Relaxed point defects in Zr2CuAlZn2 (C2/m)

Each is one defect in a periodic cell, named by the atoms that it adds and removes. Nearby atoms may have rearranged, and its site needn't be the most stable one. Unless it was free, the lattice is the bulk crystal's, which may come from another functional.

One Zr vacancy (Al8Cu8Zn16Zr15, net moment 14.2 μB), relaxed in r2SCAN:
47
Lattice="-5.9057 0 8.4235 -8.9374 -5.2044 -0.0551 17.8749 0 0.1102" pbc="T T T"
Zn 2.232 -3.897 0.017
Zn 6.702 -3.901 0.044
Cu -4.468 -2.616 -0.022
Cu 4.47 -2.589 0.033
Zn -2.235 -1.304 -0.011
Zn 11.17 -1.308 0.072
Cu 8.936 0 0.058
Zr 0.069 -2.488 1.639
Zr 9.007 -2.717 1.695
Zr 4.37 0 1.66
Zr 13.408 0 1.678
Al 3.004 -2.619 2.144
Al 7.464 0 2.147
Al 11.941 -2.586 2.199
Al 16.372 0 2.221
Zr -2.954 -2.608 2.607
Zr 5.983 -2.596 2.662
Zr 10.439 0 2.682
Zn -5.166 -3.88 4.203
Zn -0.721 -3.902 4.222
Zn -0.744 -1.304 4.23
Zn 3.758 -3.912 4.255
Zn 8.193 -3.901 4.285
Cu 1.526 -2.643 4.256
Cu 10.463 -2.561 4.311
Zn 3.771 -1.325 4.258
Zn 8.216 -1.302 4.277
Zn 12.695 -1.292 4.31
Cu 5.981 0 4.254
Cu 14.913 0 4.327
Zr 1.519 0 5.657
Zr -2.951 -2.599 5.808
Zr 5.987 -2.605 5.863
Zr 10.462 0 5.888
Al -8.898 -2.607 6.287
Al 0.039 -2.598 6.342
Al -4.425 0 6.32
Al 4.502 0 6.365
Zr -5.916 -2.627 6.845
Zr 3.022 -2.577 6.9
Zr -1.425 0 6.865
Zr 7.496 0 6.909
Zn -12.604 -3.905 8.372
Zn -8.135 -3.912 8.406
Zn -3.667 -1.3 8.427
Zn 0.802 -1.292 8.461
Cu 11.95 0 8.494

One Cu vacancy (Al8Cu7Zn16Zr16, net moment 17 μB), relaxed in r2SCAN:
47
Lattice="-5.9057 0 8.4235 -8.9374 -5.2044 -0.0551 17.8749 0 0.1102" pbc="T T T"
Zn -6.711 -3.914 -0.041
Zn -2.23 -3.899 -0.011
Zn 6.711 -3.914 0.041
Cu -4.469 -2.602 -0.028
Cu 4.469 -2.602 0.028
Zn 2.226 -1.29 0.014
Zn 6.707 -1.305 0.044
Zn 15.649 -1.29 0.096
Cu 8.937 0 0.055
Zr 0.012 -2.62 1.603
Zr 4.461 0 1.612
Zr 8.95 -2.585 1.658
Zr 13.415 0 1.673
Al -5.949 -2.606 2.075
Al 2.989 -2.599 2.13
Al -1.467 0 2.097
Al 7.457 0 2.162
Zr -2.951 -2.594 2.609
Zr 5.987 -2.611 2.664
Zr 1.516 0 2.676
Zr 10.442 0 2.703
Zn -5.178 -3.904 4.195
Zn -0.727 -3.904 4.228
Zn 3.753 -3.901 4.249
Cu -7.422 -2.602 4.184
Cu 1.516 -2.602 4.239
Zn -5.185 -1.303 4.194
Zn -0.721 -1.303 4.229
Cu -2.953 0 4.212
Zn 8.217 -3.901 4.284
Zn 3.759 -1.301 4.25
Zn 8.21 -1.301 4.284
Cu 5.985 0 4.267
Zr -2.955 -2.594 5.815
Zr 1.527 0 5.831
Zr 5.983 -2.611 5.87
Zr 10.453 0 5.858
Al -8.894 -2.599 6.293
Al 0.043 -2.606 6.348
Al 4.512 0 6.371
Al 13.436 0 6.437
Zr -5.918 -2.62 6.82
Zr 3.019 -2.585 6.875
Zr -1.446 0 6.861
Zr 7.508 0 6.922
Zn -3.675 -3.899 8.435
Zn 5.262 -1.305 8.49

One Zn vacancy (Al8Cu8Zn15Zr16, net moment 17 μB), relaxed in r2SCAN:
47
Lattice="-5.9057 0 8.4235 -8.9374 -5.2044 -0.0551 17.8749 0 0.1102" pbc="T T T"
Zn -2.24 -3.906 -0.012
Zn 2.234 -3.903 0.014
Cu 4.465 -2.592 0.028
Zn -2.234 -1.301 -0.014
Zn 2.228 -1.261 0.028
Zn 6.703 -1.301 0.041
Cu 0.004 -0.008 0.005
Cu 8.941 -0.01 0.055
Zr 4.476 -5.2 1.622
Zr 0.008 -2.597 1.585
Zr 8.94 -2.617 1.639
Zr 4.488 -0.015 1.632
Al -5.951 -2.637 2.026
Al 2.987 -2.598 2.131
Al -1.469 0 2.108
Al 7.467 -0.002 2.16
Zr -2.966 -2.602 2.611
Zr 5.982 -2.602 2.678
Zr 1.508 -0.005 2.665
Zr 10.453 -0.016 2.689
Cu -11.893 -5.204 4.161
Cu -2.947 -5.198 4.214
Zn -9.656 -3.903 4.17
Zn -5.183 -3.9 4.196
Zn -0.718 -3.903 4.226
Cu -7.419 -2.603 4.18
Cu 1.51 -2.608 4.237
Zn -5.187 -1.301 4.198
Zn -0.724 -1.305 4.227
Zn 3.746 -3.907 4.255
Zn 3.75 -1.301 4.253
Zn 8.225 -1.297 4.279
Zr -2.953 -2.586 5.818
Zr 5.993 -2.597 5.841
Zr 1.519 0 5.828
Zr 10.466 0 5.896
Al 0.034 -2.6 6.346
Al 4.514 -5.17 6.425
Al 8.97 -2.602 6.398
Al 4.514 -0.005 6.376
Zr -10.377 -5.19 6.812
Zr -5.913 -2.607 6.829
Zr 3.012 -2.587 6.874
Zr 7.492 -0.005 6.921
Zn 0.803 -3.901 8.463
Cu 7.496 -2.595 8.501
Zn 5.273 -1.341 8.478

One Al vacancy (Al7Cu8Zn16Zr16, net moment 16.9 μB), relaxed in r2SCAN:
47
Lattice="-5.9057 0 8.4235 -8.9374 -5.2044 -0.0551 17.8749 0 0.1102" pbc="T T T"
Zn -2.224 -3.892 -0.007
Zn 2.238 -3.905 0.013
Cu -4.461 -2.595 -0.02
Cu 4.477 -2.61 0.035
Zn -2.203 -1.271 0.037
Zn 2.224 -1.303 0.021
Zn 6.713 -1.313 0.048
Zn 6.734 -3.933 0.092
Zn 11.162 -3.901 0.076
Zn 11.175 -1.3 0.068
Zr 0.012 -2.612 1.596
Zr 4.477 0 1.621
Zr 8.95 -2.593 1.651
Zr 13.422 0 1.692
Al -5.945 -2.602 2.078
Al 2.992 -2.602 2.133
Al 7.461 0 2.161
Zr -2.965 -2.612 2.616
Zr 1.5 0 2.63
Zr 5.972 -2.593 2.671
Zr 10.445 0 2.701
Zn -5.191 -3.905 4.199
Zn -0.729 -3.892 4.219
Zn 3.76 -3.901 4.246
Zn 8.188 -3.933 4.23
Cu -7.43 -2.61 4.176
Cu 1.508 -2.595 4.231
Zn -5.177 -1.303 4.191
Zn -0.75 -1.271 4.175
Cu -2.949 0 4.225
Zn 3.747 -1.3 4.254
Zn 8.209 -1.313 4.274
Cu 5.981 0 4.27
Zr -2.943 -2.593 5.807
Zr 1.505 0 5.822
Zr 5.995 -2.612 5.862
Zr 10.455 0 5.87
Al -8.898 -2.602 6.29
Al 0.039 -2.602 6.345
Al -4.429 0 6.318
Al 4.508 0 6.373
Zr -5.916 -2.593 6.828
Zr 3.021 -2.612 6.883
Zr -1.439 0 6.875
Zr 7.511 0 6.923
Cu 3.036 0 8.476
Cu 11.965 0 8.521
